Relaxed point defects in Bi2Mg4O9 (P-3c1)

Each is one defect in a periodic cell, named by the atoms that it adds and removes. Nearby atoms may have rearranged, and its site needn't be the most stable one. Unless it was free, the lattice is the bulk crystal's, which may come from another functional.

One interstitial O atom (Bi12Mg24O55), relaxed in r2SCAN with the lattice free:
91
Lattice="0 0.001 -14.2784 0 9.1731 14.2777 7.9474 -4.5881 14.2788" pbc="T T T"
O 0.802 1.667 -8.309
O 1.863 0.119 -5.936
Mg 2.635 1.516 -4.444
O 3.714 -0.013 -3.566
O 0.769 1.345 -3.569
O 1.063 4.575 -3.566
O 4.214 -1.574 -1.207
O 1.863 -0.144 -1.196
O 1.577 3.002 -1.213
Mg 2.625 1.523 -0.241
O 6.061 -1.725 1.098
O 0.864 4.748 1.078
O 3.345 0.114 1.19
O 1.045 1.577 1.205
O 3.481 2.858 1.21
O 0.802 7.482 1.176
Bi 5.234 -0.031 1.925
Bi 7.945 -4.58 2.013
Bi 2.673 4.571 2.008
Mg 0.036 6.136 2.609
Mg 5.316 -3.061 2.671
Mg 2.647 1.525 2.692
O 7.17 -3.253 3.589
O 4.561 -1.344 3.584
O 1.581 -0.013 3.573
O 4.561 1.318 3.562
O 1.886 3.217 3.594
O 1.886 5.932 3.552
Mg 0.036 3.012 4.536
Bi 2.673 4.577 5.137
Bi 5.234 0.005 5.221
O 3.709 3.003 5.947
O 3.481 6.29 5.935
O 1.045 7.571 5.94
O 6.35 -1.568 5.953
O 3.345 -0.141 5.956
O 6.061 1.699 6.049
O 0.864 4.4 6.067
Mg 2.621 1.534 6.931
Mg 7.942 -1.55 7.42
Mg 5.281 3.05 7.4
Mg 2.625 7.625 7.386
O 6.869 -3.041 8.347
O 4.466 -1.698 8.324
O 4.508 4.717 8.331
O 7.171 0.119 8.354
O 4.214 1.547 8.353
O 1.814 2.857 8.376
O 1.577 6.146 8.359
Bi 5.284 -0.008 9.156
Bi 2.631 4.574 9.153
Mg 7.933 1.519 9.83
Mg 5.282 6.101 9.816
O 6.066 -1.374 10.708
O 6.066 1.347 10.716
O 3.423 3.217 10.718
O 6.359 4.574 10.712
O 3.423 5.93 10.706
O 0.769 7.803 10.715
Mg 7.933 -1.546 11.595
Mg 5.282 3.046 11.608
Mg 2.635 7.632 11.589
Bi 5.284 -0.019 12.269
Bi 2.631 4.573 12.271
O 1.814 6.29 13.048
O 7.113 -2.903 13.073
O 7.171 -0.146 13.07
O 4.466 1.671 13.101
O 6.869 3.014 13.078
O 4.508 4.43 13.093
Mg 7.942 1.523 14.005
Mg 5.281 6.097 14.024
Mg 7.938 -1.525 14.504
Mg 5.299 3.045 14.521
Mg 2.621 7.613 14.492
O 6.35 1.541 15.472
O 6.066 4.713 15.473
O 3.709 6.144 15.477
O 7.105 -0.466 17.284
O 7.17 3.226 17.835
O 4.243 4.573 17.851
O 7.105 0.438 18.419
Mg 2.647 7.622 18.732
Mg 5.316 3.034 18.754
Bi 7.945 4.553 19.411
O 6.066 4.433 20.229
Mg 7.938 1.497 21.199
Mg 5.299 6.101 21.181
O 7.113 2.875 22.629
Bi 7.932 4.571 23.434
Bi 7.932 4.574 26.547
